Relaxed surfaces of Ba2NiMoO6 (Fm-3m)

Miller indices refer to the conventional cell with roughly a = 8.0 Å. A slab's termination, or an adsorbate's site, needn't be the most stable one. Unless it was free, the lattice is the bulk crystal's, which may come from another functional.

A (111) slab with H added as an adsorbate (8 Ba, 1 H, 4 Mo, 4 Ni and 24 O atoms, net moment 1 μB), relaxed in r2SCAN with the first 11 atoms held:
41
Lattice="5.6926 0 0 0 9.8598 0 0 0 25.0959" pbc="T T F"
Ni 0 9.858 7.268
O 5.682 1.743 7.713
Ba 5.691 6.504 7.788
O 1.485 8.972 7.763
O 4.198 8.985 7.77
Ba 2.845 1.729 7.893
O 1.349 4.07 7.899
O 4.345 4.076 7.897
O 2.848 6.694 7.904
Mo 5.69 3.356 8.864
Mo 2.843 8.156 8.963
O 4.321 2.443 10.044
O 1.365 2.449 10.052
O 5.682 4.881 10.063
O 4.228 7.448 10.065
O 1.449 7.454 10.059
O 2.838 9.813 10.065
Ba 2.843 4.886 10.15
Ba 5.689 0.07 10.286
Ni 2.856 1.674 11.3
Ni 5.677 6.518 11.293
Ba 5.682 3.294 12.288
O 2.882 3.333 12.509
O 1.434 5.713 12.48
Ba 2.847 8.155 12.483
O 5.672 8.231 12.483
O 1.329 0.861 12.64
O 4.37 0.853 12.633
O 4.241 5.715 12.554
Mo 2.785 4.951 13.693
Mo 0.017 9.658 13.65
O 2.767 6.507 14.639
Ba 2.851 1.576 14.692
O 1.453 4.085 14.709
O 1.347 9.03 14.691
Ba 5.649 6.527 14.829
O 4.379 9.135 14.755
O 4.087 4.224 14.908
O 0.154 1.443 15.267
Ni 5.576 3.33 15.318
H 0.103 0.907 16.065

A (111) slab with H added as an adsorbate (8 Ba, 1 H, 4 Mo, 4 Ni and 24 O atoms, net moment 1 μB), relaxed in r2SCAN with the first 11 atoms held:
41
Lattice="5.6926 0 0 0 9.8598 0 0 0 25.0959" pbc="T T F"
Ni 0 9.858 7.268
O 5.682 1.743 7.713
Ba 5.691 6.504 7.788
O 1.485 8.972 7.763
O 4.198 8.985 7.77
Ba 2.845 1.729 7.893
O 1.349 4.07 7.899
O 4.345 4.076 7.897
O 2.848 6.694 7.904
Mo 5.69 3.356 8.864
Mo 2.843 8.156 8.963
O 1.366 2.455 10.049
O 4.312 2.46 10.049
O 2.844 9.81 10.037
Ba 2.843 4.901 10.11
O 5.686 4.881 10.088
O 1.456 7.444 10.061
O 4.226 7.439 10.062
Ba 5.689 0.043 10.331
Ni 2.844 1.613 11.287
Ni 5.68 6.58 11.344
Ba 5.679 3.229 12.272
Ba 2.848 8.243 12.42
O 2.837 3.368 12.526
O 5.675 8.273 12.493
O 1.392 0.814 12.56
O 4.327 0.846 12.584
O 4.191 5.746 12.606
O 1.463 5.772 12.578
Mo 2.792 4.87 13.648
Mo 0.007 9.77 13.761
Ba 2.818 1.47 14.749
O 1.446 4.126 14.73
O 1.379 8.938 14.666
O 4.328 9.037 14.698
O 4.116 4.226 14.844
Ba 5.601 6.572 14.839
O 0.109 1.442 14.913
O 2.815 6.533 14.956
H 2.566 7.473 14.963
Ni 5.592 3.233 15.231

A (111) slab with H added as an adsorbate (8 Ba, 1 H, 4 Mo, 4 Ni and 24 O atoms, net moment 1 μB), relaxed in r2SCAN with the first 11 atoms held:
41
Lattice="5.6926 0 0 0 9.8598 0 0 0 25.0959" pbc="T T F"
Ni 0 9.858 7.268
O 5.682 1.743 7.713
Ba 5.691 6.504 7.788
O 1.485 8.972 7.763
O 4.198 8.985 7.77
Ba 2.845 1.729 7.893
O 1.349 4.07 7.899
O 4.345 4.076 7.897
O 2.848 6.694 7.904
Mo 5.69 3.356 8.864
Mo 2.843 8.156 8.963
O 2.838 9.822 10.032
O 1.359 2.455 10.064
O 4.317 2.453 10.054
Ba 2.844 4.886 10.15
O 5.677 4.891 10.062
O 1.45 7.458 10.061
O 4.225 7.461 10.079
Ba 0.012 0.041 10.3
Ni 2.829 1.657 11.295
Ni 5.678 6.568 11.333
Ba 5.673 3.312 12.278
Ba 2.833 8.208 12.423
O 1.439 5.689 12.458
O 1.418 0.76 12.599
O 4.348 0.8 12.559
O 2.866 3.323 12.573
O 4.21 5.72 12.562
O 0.056 8.261 12.583
Mo 5.622 0.009 13.701
Mo 2.756 4.984 13.697
O 2.691 6.582 14.627
O 1.406 4.152 14.732
O 4.372 9.067 14.728
O 0.07 1.505 14.847
Ba 2.772 1.616 14.755
Ba 5.557 6.616 14.805
O 4.079 4.297 14.921
H 2.073 8.341 14.98
O 1.422 9.065 14.956
Ni 5.543 3.281 15.245

A (111) slab (8 Ba, 4 Mo, 4 Ni and 24 O atoms), relaxed in r2SCAN with the first 11 atoms held:
40
Lattice="5.6926 0 0 0 9.8598 0 0 0 25.0959" pbc="T T F"
Ni 0 9.858 7.268
O 5.682 1.743 7.713
Ba 5.691 6.504 7.788
O 1.485 8.972 7.763
O 4.198 8.985 7.77
Ba 2.845 1.729 7.893
O 1.349 4.07 7.899
O 4.345 4.076 7.897
O 2.848 6.694 7.904
Mo 5.69 3.356 8.864
Mo 2.843 8.156 8.963
O 1.364 2.462 10.048
O 4.318 2.466 10.049
O 2.838 9.814 10.028
Ba 2.844 4.886 10.104
O 5.688 4.892 10.07
O 1.455 7.445 10.069
O 4.228 7.447 10.068
Ba 5.686 0.046 10.314
Ni 2.842 1.644 11.298
Ni 5.687 6.574 11.297
Ba 5.689 3.243 12.281
O 1.365 0.823 12.545
O 4.319 0.827 12.547
O 1.454 5.702 12.525
O 4.226 5.703 12.526
Ba 2.839 8.262 12.492
O 5.686 8.256 12.523
O 2.846 3.335 12.565
Mo 2.837 4.992 13.632
Mo 5.686 9.793 13.731
Ba 2.838 1.559 14.701
O 2.835 6.455 14.69
O 1.338 9.072 14.697
O 4.333 9.08 14.696
O 1.483 4.163 14.822
O 4.196 4.177 14.833
Ba 5.682 6.644 14.807
O 0.003 1.545 14.881
Ni 5.68 3.29 15.328
